Relaxed surfaces of Sc7In3S12 (C2/m)

Miller indices refer to the conventional cell with roughly a = 6.4 Å, b = 11.1 Å, c = 13.6 Å, beta = 99.1°. A slab's termination, or an adsorbate's site, needn't be the most stable one. Unless it was free, the lattice is the bulk crystal's, which may come from another functional.

A (13-1) slab (12 In, 48 S and 28 Sc atoms), relaxed in r2SCAN+rVV10:
88
Lattice="11.1156 0 0 3.7088 13.5154 0 0 0 29.3549" pbc="T T F"
S 9.264 9.075 7.326
S 5.579 9.173 7.284
S 12.95 9.161 7.294
Sc 3.706 10.371 8.389
Sc 7.458 10.433 8.387
Sc 11.072 10.432 8.387
In 5.574 7.316 9.147
In 9.269 7.29 9.243
In 12.955 7.31 9.167
S 9.264 11.973 9.185
S 5.481 12.069 9.214
S 13.046 12.067 9.213
Sc 11.111 0.125 10.181
S 1.735 1.936 10.481
S 9.375 1.943 10.48
S 3.71 9.17 10.589
S 7.385 9.192 10.569
S 11.143 9.195 10.568
S 5.562 1.684 10.847
Sc 9.265 10.811 11.41
Sc 5.574 10.824 11.481
Sc 12.956 10.815 11.48
Sc 3.666 3.082 11.645
Sc 7.448 3.095 11.646
Sc 11.115 3.207 11.713
S 5.551 4.798 12.283
S 3.704 12.38 12.308
S 7.451 12.359 12.332
S 11.084 12.353 12.333
S 1.882 4.836 12.364
S 9.239 4.851 12.37
In 3.739 7.026 13.004
In 7.364 7.039 13.004
In 11.13 7.046 13.044
Sc 5.561 0.509 13.065
S 9.261 9.632 13.797
S 5.54 9.707 13.786
S 12.994 9.691 13.788
S 3.732 2.141 13.911
S 7.386 2.148 13.91
S 11.111 2.191 13.98
Sc 7.416 11.215 14.612
Sc 11.113 11.203 14.61
Sc 1.848 3.826 14.743
Sc 5.557 3.801 14.686
Sc 9.267 3.838 14.745
Sc 3.707 11.24 14.669
S 5.532 12.9 15.444
S 9.269 12.85 15.374
S 12.994 12.893 15.445
S 3.725 5.334 15.569
S 7.386 5.35 15.567
S 11.119 5.409 15.558
Sc 11.11 1.017 16.29
In 9.25 7.995 16.311
In 5.525 8.015 16.351
In 13.016 8.002 16.351
S 1.813 2.682 17.023
S 5.56 2.661 17.047
S 9.296 2.688 17.022
S 7.382 10.205 16.991
S 11.141 10.19 16.985
S 3.713 10.243 17.072
Sc 9.265 11.834 17.642
Sc 12.932 11.947 17.709
Sc 5.598 11.959 17.71
Sc 3.69 4.218 17.874
Sc 7.424 4.226 17.875
Sc 11.115 4.23 17.945
S 3.702 13.357 18.508
S 1.879 5.85 18.785
S 9.237 5.846 18.787
S 5.554 5.872 18.766
S 7.529 13.106 18.874
S 11.005 13.098 18.875
Sc 5.56 1.4 19.174
S 3.783 2.973 20.14
S 7.334 2.974 20.141
In 11.111 7.751 20.112
S 11.116 3.068 20.17
In 3.69 7.725 20.208
In 7.425 7.731 20.188
Sc 1.806 4.608 20.968
Sc 9.308 4.609 20.968
Sc 5.558 4.671 20.966
S 11.116 5.966 22.029
S 3.685 5.868 22.071
S 7.43 5.88 22.061

A (311) slab (18 In, 72 S and 42 Sc atoms), relaxed in r2SCAN+rVV10:
132
Lattice="15.4119 0 0 7.1276 15.4147 0 0 0 27.6189" pbc="T T F"
S 7.437 0.522 7.265
In 11.488 4.884 7.642
S 10.303 13.762 7.939
Sc 12.459 14.938 7.979
S 9.077 3.835 8.099
In 12.984 8.292 8.382
S 5.656 11.172 8.417
Sc 6.864 2.657 8.524
S 10.314 7.261 8.539
S 16.77 8.907 8.628
S 4.39 1.615 8.754
Sc 18.843 10.193 8.823
S 6.937 14.766 8.778
Sc 2.089 0.341 9.072
Sc 8.22 5.909 9.221
S 16.39 2.588 9.289
S 5.978 4.856 9.271
In 15.388 11.125 9.304
Sc 20.343 13.399 9.387
S 11.758 10.504 9.47
S 17.932 12.341 9.464
In 15.819 14.958 9.535
Sc 9.621 9.274 9.912
Sc 14.379 1.323 10.049
S 7.284 8.241 9.983
S 12.116 0.19 10.075
S 13.099 14.031 10.144
Sc 10.808 12.773 10.266
S 17.949 5.848 10.407
In 10.464 2.6 10.635
Sc 15.794 4.648 10.627
S 8.585 11.508 10.607
S 13.395 3.603 10.726
S 7.335 1.913 10.829
Sc 6.287 10.454 10.79
Sc 17.02 8.089 11.035
S 19.361 9.376 11.05
Sc 5.02 0.812 11.162
S 14.723 6.944 11.281
S 9.888 15.001 11.323
In 12.011 6.053 11.434
S 8.729 5.312 11.551
Sc 6.408 4.175 11.697
S 20.694 12.695 11.712
S 4.137 3.026 12.044
In 12.791 9.778 12.03
Sc 18.367 11.582 11.958
S 16.113 10.376 12.063
S 10.083 8.682 12.261
S 14.834 0.706 12.412
Sc 7.729 7.516 12.428
Sc 19.653 14.984 12.539
In 14.528 12.867 12.648
S 5.447 6.338 12.663
S 11.326 12.154 12.747
Sc 3.109 5.28 12.759
S 17.401 13.784 12.784
S 16.195 4.122 12.998
Sc 9.091 10.984 13.118
Sc 13.847 2.942 13.195
S 6.825 9.774 13.228
S 11.564 1.778 13.439
S 5.589 0.061 13.531
In 8.715 0.858 13.452
S 17.484 7.474 13.554
Sc 15.208 6.368 13.81
Sc 10.449 14.287 13.809
S 12.941 5.18 14.088
S 8.173 13.182 14.065
S 6.965 3.463 14.18
In 9.814 4.382 14.166
Sc 4.682 2.299 14.424
S 18.832 10.882 14.391
Sc 16.566 9.671 14.501
S 2.335 1.119 14.621
S 8.256 6.871 14.835
S 14.331 8.502 14.872
Sc 7.136 15.376 14.86
In 11.129 7.788 14.971
S 20.21 14.317 14.956
Sc 6.004 5.671 15.079
S 3.695 4.535 15.207
Sc 17.928 13.14 15.191
S 15.574 11.973 15.358
S 14.392 2.214 15.574
S 9.544 10.28 15.556
In 12.866 10.878 15.588
Sc 7.29 9.074 15.661
Sc 12.122 1.065 15.922
S 4.963 7.961 15.907
S 16.928 15.343 16.068
In 13.646 14.603 16.185
S 15.769 5.654 16.296
S 10.934 13.712 16.338
Sc 13.509 4.428 16.457
S 6.296 11.279 16.569
Sc 8.637 12.566 16.584
S 11.194 3.327 16.79
Sc 19.37 10.201 16.829
S 5.135 1.638 16.893
Sc 2.736 0.593 16.992
In 8.065 2.64 16.984
S 17.072 9.148 17.012
S 7.708 14.807 17.212
Sc 14.849 7.883 17.353
S 6.413 5.051 17.544
S 12.558 6.625 17.475
Sc 4.15 3.917 17.57
S 18.373 12.415 17.636
Sc 16.036 11.381 17.707
In 9.838 5.697 18.084
S 13.899 10.151 18.149
Sc 5.314 7.257 18.232
S 7.725 8.314 18.155
S 12.551 0.385 18.348
S 2.14 2.653 18.33
In 10.269 9.53 18.314
Sc 17.437 14.747 18.398
Sc 16.44 4.9 18.547
S 3.308 5.889 18.841
Sc 6.814 10.462 18.796
S 14.139 3.626 18.865
S 8.887 11.749 18.991
Sc 11.665 2.583 19.095
S 15.343 13.394 19.08
S 4.589 9.483 19.202
In 12.673 12.364 19.237
S 9.452 1.405 19.52
Sc 13.198 5.718 19.64
S 15.354 6.893 19.68
In 7.042 0.357 19.977
S 11.092 4.719 20.354

A (24-3) slab (18 In, 72 S and 42 Sc atoms), relaxed in r2SCAN+rVV10 with the first 49 atoms held:
132
Lattice="14.4961 0 0 3.3124 16.6541 0 0 0 26.9866" pbc="T T F"
S 12.81 10.229 11.394
Sc 5.417 5.521 11.49
In 10.089 8.711 11.521
S 7.369 7.193 11.649
Sc 14.761 11.901 11.553
S 16.726 13.527 11.755
S 3.004 0.238 12.035
Sc 4.938 1.91 12.139
S 12.303 6.617 12.069
In 9.614 5.092 12.175
Sc 14.293 8.292 12.218
S 6.894 3.574 12.303
S 16.266 10.01 12.392
Sc 3.788 11.614 12.507
S 5.806 13.218 12.622
S 11.866 3 12.712
In 9.145 1.482 12.84
Sc 7.779 14.936 12.796
Sc 13.822 4.665 12.876
S 9.769 16.611 12.945
S 1.26 6.336 12.98
S 5.346 9.701 13.26
S 14.704 16.036 13.366
Sc 13.343 1.054 13.525
Sc 7.311 11.328 13.462
In 11.983 14.518 13.493
S 9.262 13 13.621
S 0.811 2.68 13.727
S 4.898 6.045 14.006
S 14.197 12.425 14.041
Sc 6.832 7.717 14.111
In 11.508 10.899 14.147
Sc 16.187 14.099 14.19
S 8.788 9.381 14.274
S 3.664 15.817 14.364
Sc 2.37 0.767 14.479
S 4.388 2.371 14.594
S 13.76 8.808 14.684
Sc 6.361 4.089 14.768
In 11.039 7.289 14.812
Sc 15.716 10.472 14.848
S 8.351 5.764 14.917
S 3.153 12.143 14.952
S 7.24 15.508 15.231
S 13.285 5.189 15.337
Sc 5.893 0.481 15.434
In 10.565 3.671 15.465
Sc 15.237 6.861 15.496
S 7.844 2.153 15.593
S 12.699 15.268 7.235
In 9.782 10.005 7.564
S 13.049 1.708 7.781
Sc 11.232 0.065 7.883
S 2.553 5.326 8.096
S 11.896 11.675 8.095
S 6.183 8.542 8.257
S 2.147 1.478 8.447
Sc 13.795 13.297 8.427
Sc 4.496 6.813 8.463
S 15.989 14.897 8.546
S 11.459 8.109 8.663
Sc 0.147 0.013 8.8
In 8.211 6.771 8.757
Sc 3.755 3.295 9.02
S 5.92 4.901 9.004
Sc 13.296 9.81 9.047
S 5.064 14.727 9.006
S 15.235 11.393 9.086
In 7.913 2.879 9.513
S 10.871 4.448 9.518
S 5.386 1.449 9.637
In 11.315 15.85 9.566
Sc 6.803 16.379 9.645
Sc 12.667 6.153 9.695
S 14.773 7.723 9.741
S 10.476 0.756 10.107
Sc 12.377 2.573 10.138
S 4.401 11.168 10.13
Sc 6.242 12.833 10.238
S 8.268 14.409 10.309
S 14.319 4.259 10.364
Sc 1.807 5.84 10.483
S 3.885 7.416 10.728
Sc 5.87 9.235 10.702
In 10.394 12.413 10.66
S 13.277 13.893 10.782
S 7.853 10.855 10.873
Sc 15.307 15.483 10.978
S 13.901 0.556 11.083
S 3.392 3.907 11.366
S 2.759 8.493 15.642
S 6.742 11.83 15.915
Sc 8.672 13.559 15.997
S 12.803 1.515 16.139
In 10.197 0.019 16.208
Sc 14.786 3.148 16.268
S 2.278 4.964 16.264
S 10.648 15.16 16.275
Sc 4.342 6.554 16.487
S 6.336 8.119 16.638
S 15.681 14.612 16.676
Sc 3.247 16.218 16.746
Sc 8.256 9.851 16.838
In 13.335 12.984 16.836
S 1.752 1.215 16.87
S 10.181 11.617 16.951
S 5.875 4.659 17.247
Sc 7.959 6.219 17.291
Sc 2.689 12.635 17.335
S 15.231 10.98 17.358
S 9.739 7.961 17.552
In 12.248 9.315 17.607
S 5.364 1.06 17.932
Sc 7.318 2.586 17.935
S 14.729 7.478 17.988
Sc 2.365 9.076 17.985
S 4.374 14.316 18.017
In 12.51 5.602 18.179
Sc 5.995 12.376 18.185
S 9.131 4.267 18.404
S 7.919 14.143 18.421
Sc 1.662 5.576 18.524
S 3.997 10.886 18.541
Sc 10.018 15.775 18.575
S 14.472 3.835 18.733
S 8.728 0.648 18.947
S 3.598 7.074 18.888
Sc 9.385 12.357 19.141
S 7.595 10.713 19.231
In 10.95 2.424 19.252
In 13.38 14.92 19.734
S 10.947 13.978 20.138

A (13-3) slab (12 In, 48 S and 28 Sc atoms), relaxed in r2SCAN+rVV10 with the first 44 atoms held:
88
Lattice="11.1156 0 0 3.7073 15.8543 0 0 0 23.6584" pbc="T T F"
S 3.71 12.118 10.176
S 11.117 12.148 10.151
S 7.409 12.15 10.155
Sc 5.565 13.94 10.28
Sc 9.265 13.932 10.274
Sc 12.964 13.937 10.282
S 3.705 15.695 10.353
S 7.463 15.742 10.426
S 11.067 15.741 10.424
Sc 5.557 1.733 10.479
S 3.755 3.579 10.533
S 7.358 3.578 10.531
In 5.561 9.658 10.475
In 9.261 9.662 10.482
In 12.968 9.66 10.479
S 11.116 3.625 10.604
Sc 1.857 5.383 10.675
Sc 5.556 5.388 10.683
Sc 9.256 5.38 10.677
S 3.704 7.172 10.806
S 7.412 7.17 10.802
S 11.111 7.202 10.781
S 5.559 13.88 12.852
S 9.267 13.851 12.877
S 12.966 13.883 12.856
Sc 3.706 15.664 12.975
Sc 7.406 15.67 12.983
Sc 11.122 15.673 12.981
S 1.801 1.62 13.126
S 5.555 1.574 13.054
S 9.313 1.62 13.128
Sc 11.114 3.466 13.18
S 1.8 5.311 13.232
S 9.312 5.312 13.234
In 3.702 11.395 13.184
In 7.41 11.393 13.18
In 11.118 11.39 13.176
S 5.557 5.357 13.305
Sc 3.698 7.113 13.378
Sc 7.414 7.116 13.376
Sc 11.114 7.121 13.385
S 5.553 8.935 13.482
S 9.261 8.905 13.507
S 12.969 8.903 13.503
In 11.178 8.452 6.941
S 12.918 10.535 7.294
S 1.735 1.895 7.547
S 9.377 1.899 7.543
S 9.301 10.405 7.507
S 5.576 10.472 7.454
In 7.453 7.602 7.718
Sc 3.737 12.105 7.719
Sc 7.431 12.146 7.712
Sc 11.066 12.222 7.709
S 9.232 13.892 7.682
S 5.471 14.016 7.681
S 13.068 14.031 7.692
In 3.669 7.567 7.755
Sc 11.11 0.099 7.896
S 5.559 1.882 7.957
S 5.549 5.342 8.032
Sc 3.657 3.49 8.09
Sc 7.455 3.498 8.088
Sc 11.112 3.601 8.113
S 1.885 5.337 8.079
S 9.231 5.342 8.08
Sc 5.559 1.597 15.546
Sc 1.899 1.708 15.569
Sc 9.216 1.701 15.571
S 3.714 15.711 15.627
S 7.377 15.716 15.58
S 11.147 15.711 15.579
S 11.112 3.316 15.701
Sc 5.561 5.099 15.763
Sc 9.313 8.83 15.95
Sc 5.526 8.948 15.939
Sc 12.948 8.907 15.946
In 5.593 13.486 15.903
In 12.925 13.451 15.941
S 3.792 7.037 15.977
S 7.311 7.022 15.966
S 11.146 7.161 15.976
S 3.821 3.303 16.112
S 7.294 3.299 16.115
S 3.686 10.581 16.205
S 11.077 10.647 16.152
S 7.46 10.518 16.364
In 9.2 12.601 16.717

A (15-2) slab (18 In, 72 S and 42 Sc atoms), relaxed in r2SCAN+rVV10 with the first 53 atoms held:
132
Lattice="15.4119 0 0 7.5667 15.1994 0 0 0 28.2408" pbc="T T F"
Sc 3.309 0.617 11.673
Sc 12.545 1.88 11.819
S 4.556 6.262 12.005
S 11.413 13.288 11.976
In 12.602 10.433 12.088
S 13.791 7.577 12.201
S 20.648 14.603 12.172
Sc 5.092 3.786 12.358
Sc 14.328 5.049 12.504
S 5.59 1.278 12.662
S 14.813 2.494 12.833
S 6.372 9.459 12.771
In 14.384 13.611 12.77
S 15.606 10.742 12.864
Sc 6.868 6.962 13.024
Sc 0 0 13.104
Sc 16.111 8.238 13.184
S 7.373 4.457 13.345
In 8.594 1.588 13.438
S 16.607 5.741 13.437
S 8.166 12.705 13.376
S 17.388 13.921 13.547
Sc 8.651 10.151 13.705
Sc 17.887 11.413 13.851
S 2.331 0.597 14.037
S 9.188 7.623 14.008
In 10.377 4.767 14.12
S 11.566 1.911 14.233
S 18.423 8.937 14.204
Sc 10.434 13.32 14.39
Sc 19.67 14.582 14.536
S 10.932 10.812 14.694
S 4.147 3.793 14.804
In 12.16 7.946 14.803
S 13.381 5.076 14.896
S 20.155 12.028 14.865
Sc 4.643 1.296 15.056
Sc 5.342 9.534 15.137
Sc 13.886 2.572 15.217
S 5.941 7.04 15.408
S 12.715 13.991 15.377
S 14.382 0.075 15.469
In 13.937 11.122 15.47
S 15.164 8.255 15.579
Sc 6.426 4.485 15.737
Sc 15.662 5.748 15.883
S 6.963 1.957 16.04
S 7.673 10.13 16.069
S 16.198 3.271 16.236
In 15.719 14.3 16.153
S 16.908 11.445 16.265
Sc 8.209 7.654 16.422
Sc 17.445 8.916 16.568
S 9.188 0.296 7.302
S 17.738 10.827 8.1
Sc 17.292 13.249 8.066
S 10.686 3.66 8.177
In 11.922 9.416 8.159
Sc 11.172 1.276 8.594
S 3.28 5.507 8.709
S 12.589 6.848 8.678
S 19.49 13.824 8.888
S 5.26 8.835 9.098
S 4.055 0.728 9.194
Sc 3.915 3.174 9.219
In 12.622 13.469 9.229
Sc 12.818 4.344 9.255
Sc 19.953 11.23 9.278
S 13.425 1.933 9.43
In 7.554 0.791 9.478
S 14.213 10.019 9.517
Sc 5.439 6.379 9.733
S 6.98 11.815 9.689
S 6.112 3.858 9.931
Sc 14.619 7.568 9.91
S 15.267 5.072 10.105
S 16.071 13.23 10.19
In 9.168 4.054 10.42
Sc 7.267 9.457 10.445
Sc 16.52 10.652 10.369
S 7.787 6.972 10.585
S 17.007 8.148 10.742
S 8.571 15.074 10.836
S 10.215 1.178 10.896
Sc 17.582 5.682 11.001
Sc 8.928 12.656 11.058
In 10.693 7.284 11.195
Sc 18.391 13.889 11.229
S 9.609 10.159 11.275
S 2.804 3.189 11.396
S 18.835 11.358 11.473
S 12.009 4.408 11.594
S 8.719 5.13 16.703
In 10.251 2.12 16.841
S 9.487 13.374 16.787
S 17.947 6.348 16.857
Sc 9.93 10.841 16.997
S 18.729 14.577 16.987
Sc 3.161 3.857 17.206
Sc 19.4 12.059 17.176
S 10.526 8.351 17.394
S 19.743 9.656 17.422
S 3.753 1.39 17.517
In 11.659 5.505 17.638
S 12.964 2.562 17.678
Sc 13.512 0.06 17.795
Sc 11.795 14.07 17.863
S 5.458 4.471 18.142
S 12.259 11.499 18.068
Sc 6.104 1.985 18.319
S 14.63 5.659 18.329
Sc 15.342 3.151 18.515
S 21.349 12.912 18.562
In 13.212 8.732 18.76
S 14.087 14.749 18.761
S 7.31 7.634 18.854
Sc 7.829 5.226 18.98
Sc 16.831 6.364 19.025
In 15.77 11.305 18.985
Sc 8.374 13.496 18.978
S 16.657 8.807 19.055
S 15.496 0.699 19.163
S 8.837 10.898 19.368
S 2.064 4.032 19.533
Sc 9.553 8.316 19.664
S 8.029 2.759 19.796
In 8.839 0.083 19.959
S 10.012 5.841 20.101
Sc 11.04 11.479 20.185
S 10.584 13.895 20.152
In 10.633 3.286 20.644
S 11.541 9.222 20.962

A (100) slab (12 In, 48 S and 28 Sc atoms), relaxed in r2SCAN+rVV10:
88
Lattice="11.118 0 0 0 13.5142 0 0 0 29.3475" pbc="T T F"
S 0 4.939 7.311
S 3.686 4.864 7.29
S 7.432 4.864 7.29
Sc 1.808 3.592 8.382
Sc 9.31 3.592 8.382
Sc 5.559 3.656 8.384
S 0 2.05 9.179
S 3.783 1.958 9.209
S 7.335 1.958 9.209
In 0 6.731 9.218
In 3.695 6.716 9.163
In 7.423 6.716 9.163
Sc 5.559 0.387 10.177
S 3.818 12.091 10.48
S 7.3 12.091 10.48
S 1.875 4.833 10.564
S 9.243 4.833 10.564
S 5.559 4.852 10.583
S 0 12.327 10.841
Sc 0 3.206 11.406
Sc 3.692 3.208 11.476
Sc 7.426 3.208 11.476
Sc 1.893 10.928 11.642
Sc 9.225 10.928 11.642
Sc 5.559 10.828 11.712
S 5.559 1.649 12.304
S 1.819 1.663 12.325
S 9.299 1.663 12.325
S 0 9.213 12.29
S 3.688 9.186 12.365
S 7.43 9.186 12.365
In 1.833 6.984 12.997
In 5.559 6.99 13.042
In 9.285 6.984 12.997
Sc 0 13.51 13.057
S 3.722 4.332 13.782
S 7.396 4.332 13.782
S 0 4.376 13.789
S 1.825 11.875 13.906
S 9.293 11.875 13.906
S 5.559 11.841 13.981
Sc 1.849 2.809 14.604
Sc 9.269 2.809 14.604
Sc 5.559 2.794 14.662
Sc 0 10.213 14.685
Sc 3.71 10.199 14.743
Sc 7.408 10.199 14.743
S 3.734 1.133 15.441
S 7.384 1.133 15.441
S 0 1.166 15.367
S 5.559 8.632 15.559
S 1.837 8.675 15.565
S 9.281 8.675 15.565
In 0 6.017 16.305
Sc 5.559 13.012 16.291
In 3.726 6.024 16.351
In 7.392 6.024 16.351
S 1.871 3.822 16.983
S 9.247 3.822 16.983
S 3.74 11.345 17.023
S 7.378 11.345 17.023
S 0 11.359 17.043
S 5.559 3.795 17.058
Sc 0 2.18 17.636
Sc 3.666 2.079 17.705
Sc 7.452 2.079 17.705
Sc 1.867 9.799 17.871
Sc 5.559 9.801 17.942
Sc 9.251 9.799 17.871
S 5.559 0.68 18.506
S 0 8.156 18.765
S 3.684 8.175 18.783
S 7.434 8.175 18.783
S 1.741 0.916 18.868
S 9.377 0.916 18.868
Sc 0 12.621 19.171
In 5.559 6.276 20.129
S 1.776 11.049 20.138
S 9.342 11.049 20.138
In 1.864 6.292 20.184
In 9.254 6.292 20.184
S 5.559 10.958 20.169
Sc 0 9.351 20.963
Sc 3.751 9.416 20.965
Sc 7.367 9.416 20.965
S 5.559 8.068 22.036
S 1.873 8.144 22.057
S 9.245 8.144 22.057
